BaLaZr2O5 (P4/mmm)

BaLaZr2O5 was derived from BaLaTi2O5 (P4/mmm; itself a constructed crystal) by replacing Ti by Zr.

Our DFT code relaxed the cell in r2SCAN, with our DFT code's soft PAW datasets, plane waves to 500 eV, Gaussian smearing of 0.1 eV. A copy was also relaxed with PBEsol (our DFT code).

Computing times, on virtual CPUs of a shared AMD EPYC server
Method | k-points | One run
r2SCAN (our DFT code) | 8×8×4 | 45 s on 1 CPU
PBEsol (our DFT code) | 8×8×4 | 31 s on 1 CPU
r2SCAN+D3(BJ)-ATM (our DFT code) | 8×8×4 | 29 s on 1 CPU
MS1 (VASP) | 8×8×4 | not given
HSE06 (our DFT code) | 8×8×4 | 57 s on 4 CPUs
One run is the wall time to compute the 9-atom cell from scratch, at fixed geometry with those k-points, plus any analysis of its bands, orbitals and charges, which differs between methods.

The resistivity is only the part that phonons cause in a perfect, ordered crystal, by the Boltzmann equation with harmonic phonons and no thermal expansion. In tests, half of 74 compounds measured 1.1 to 2 times r2SCAN's value, or 1.2 to 2.1 times PBEsol's, in part from their defects. A quarter measured more, carbides often several times as much, and a few about a third less than was computed. Oxides are less sure: in IrO₂, both functionals give only about a quarter of a clean crystal's value. The mean over directions is the inverse of the mean conductivity, and is near a polycrystal's value.

The crystal is tetragonal, P4/mmm (No. 123), with a = 4.198 Å, c = 7.874 Å. Its sites are O 1c (1/2, 1/2, 0), 4i (0, 1/2, 0.274); Zr 2h (1/2, 1/2, 0.273); Ba 1a (0, 0, 0); La 1b (0, 0, 1/2).

Method | Formation energy (eV/atom) | Volume per atom (Å³) | Resistivity from phonons at 300 K (mean over directions), in μΩ cm | Bulk modulus (GPa)
r2SCAN | −3.269 | 15.42 | 105.8 | n/a
PBEsol | −3.083 | 15.03 | 78.6 | 146

It has no band gap in r2SCAN. It has none in HSE06 either.

At 0 K, r2SCAN finds no imaginary vibration in a supercell of 162 atoms, though the machine-learned potential MACE-MPA-0 finds it unstable, with imaginary vibration in a supercell of 36 atoms (down to 73i cm⁻¹).